Relaxed surfaces of GeHgCdS4 (I-4)

Miller indices refer to the conventional cell with roughly a = 5.5 Å, c = 10.8 Å. A slab's termination, or an adsorbate's site, needn't be the most stable one. Unless it was free, the lattice is the bulk crystal's, which may come from another functional.

A (100) slab (4 Cd, 4 Ge, 4 Hg and 16 S atoms), relaxed in r2SCAN+rVV10:
28
Lattice="5.4741 0 0 0 10.8939 0 0 0 25.9369" pbc="T T F"
S 4.277 9.991 7.032
S 1.66 6.727 7.415
Cd 5.352 8.279 8.36
Hg 2.759 10.138 8.778
Ge 2.388 5.851 9.175
S 1.361 4.097 9.938
S 4.039 6.802 10.149
S 4.366 1.396 10.153
S 1.213 9.418 10.475
Ge 5.454 0.076 11.501
Cd 2.784 2.696 11.576
Hg 0.002 5.371 11.831
S 4.158 9.477 12.592
S 1.045 1.411 12.95
S 1.692 6.858 12.987
S 4.053 4.03 13.345
Hg 2.735 10.818 14.106
Ge 2.757 5.523 14.436
Cd 5.427 8.143 14.361
S 1.524 3.972 15.462
S 4.172 1.355 15.788
S 3.845 6.843 15.784
S 1.376 9.544 15.999
Ge 0.349 0.404 16.762
Hg 5.452 4.691 17.159
Cd 2.859 2.832 17.577
S 1.077 1.28 18.522
S 3.934 4.544 18.905

A (112) slab (4 Cd, 4 Ge, 4 Hg and 16 S atoms), relaxed in r2SCAN+rVV10 with the first 10 atoms held:
28
Lattice="6.6822 0 0 0 7.7415 0 0 0 27.0421" pbc="T T F"
Ge 2.198 0 11.33
Cd 5.539 1.935 11.33
Hg 2.198 3.871 11.33
S 2.338 0.217 13.542
S 5.626 5.592 13.5
S 5.375 2.149 13.854
S 2.09 3.654 13.89
Hg 6.638 0 14.485
Ge 6.638 3.871 14.485
Cd 3.297 5.806 14.485
S 3.235 2.441 7.192
S 6.548 3.619 7.347
S 3.553 5.814 7.252
Ge 4.554 3.951 8.121
Hg 3.839 0.41 8.277
Cd 1.377 5.229 8.309
S 1.187 1.71 10.32
S 4.576 4.076 10.376
S 0.919 6.028 10.669
S 4.322 7.528 10.7
S 3.37 1.569 16.503
S 0.047 3.982 16.722
S 6.481 7.348 17.013
Hg 4.122 3.808 17.098
S 3.105 6.016 17.064
Cd 0.985 1.725 17.226
Ge 4.412 0.029 17.874
S 4.428 0.517 19.867

A (001) slab (6 Cd, 6 Ge, 6 Hg and 24 S atoms), relaxed in r2SCAN+rVV10 with the first 16 atoms held:
42
Lattice="7.7415 0 0 0 7.7415 0 0 0 30.7208" pbc="T T F"
Cd 5.806 1.935 12.637
Cd 1.935 5.806 12.637
S 0.217 1.722 13.965
S 3.654 2.149 13.965
S 4.087 5.592 13.965
S 7.525 6.02 13.965
Ge 0 0 15.36
Hg 3.871 0 15.36
Hg 0 3.871 15.36
Ge 3.871 3.871 15.36
S 6.02 0.217 16.756
S 5.592 3.654 16.756
S 2.149 4.087 16.756
S 1.722 7.525 16.756
Cd 1.935 1.935 18.084
Cd 5.806 5.806 18.084
Cd 5.806 5.806 8.335
S 3.886 1.626 8.397
S 7.726 2.245 8.397
S 0.38 5.651 8.582
S 3.491 5.961 8.582
Ge 3.768 0.068 9.896
Hg 0.006 0.324 9.941
Hg 3.865 3.547 9.941
Ge 0.102 3.803 9.896
S 6.056 4.082 11.247
S 5.556 7.531 11.247
S 2.119 0.236 11.379
S 1.751 3.635 11.379
S 0.236 5.622 19.342
S 3.635 5.99 19.342
S 4.082 1.686 19.474
S 7.531 2.185 19.474
Hg 3.546 3.876 20.78
Ge 0.068 3.973 20.825
Ge 3.803 7.639 20.825
Hg 0.324 7.736 20.78
S 5.961 4.251 22.139
S 5.651 7.362 22.139
S 2.245 0.015 22.324
S 1.626 3.856 22.324
Cd 5.806 1.935 22.386

A (001) slab (8 Cd, 8 Ge, 8 Hg and 32 S atoms), relaxed in r2SCAN+rVV10 with the first 18 atoms held:
56
Lattice="7.7415 0 0 0 7.7415 0 0 0 36.1678" pbc="T T F"
Ge 0 0 15.36
Hg 3.871 0 15.36
Hg 0 3.871 15.36
Ge 3.871 3.871 15.36
S 6.02 0.217 16.756
S 5.592 3.654 16.756
S 2.149 4.087 16.756
S 1.722 7.525 16.756
Cd 1.935 1.935 18.084
Cd 5.806 5.806 18.084
S 4.087 1.722 19.412
S 7.525 2.149 19.412
S 0.217 5.592 19.412
S 3.654 6.02 19.412
Hg 0 0 20.807
Ge 3.871 0 20.807
Ge 0 3.871 20.807
Hg 3.871 3.871 20.807
Cd 5.806 5.806 8.333
S 3.885 1.625 8.395
S 7.727 2.246 8.395
S 0.381 5.653 8.577
S 3.49 5.959 8.577
Ge 3.766 0.066 9.893
Hg 0.011 0.324 9.938
Hg 3.86 3.547 9.938
Ge 0.105 3.805 9.893
S 6.054 4.086 11.237
S 5.558 7.526 11.237
S 2.122 0.233 11.381
S 1.749 3.638 11.381
Cd 5.806 1.935 12.611
Cd 1.935 5.806 12.653
S 0.206 1.722 13.962
S 3.665 2.149 13.962
S 4.095 5.593 13.968
S 7.518 6.02 13.968
S 2.149 0.224 22.199
S 1.722 3.647 22.199
S 6.019 4.076 22.206
S 5.593 7.536 22.206
Cd 1.935 5.806 23.515
Cd 5.806 1.935 23.557
S 4.103 5.62 24.787
S 7.509 5.993 24.787
S 0.216 1.687 24.93
S 3.655 2.183 24.93
Hg 7.417 3.882 26.23
Hg 4.195 7.73 26.23
Ge 3.937 3.975 26.275
Ge 7.676 7.637 26.275
S 2.088 4.251 27.591
S 1.783 7.361 27.591
S 6.117 0.014 27.773
Cd 1.935 1.935 27.835
S 5.495 3.857 27.773
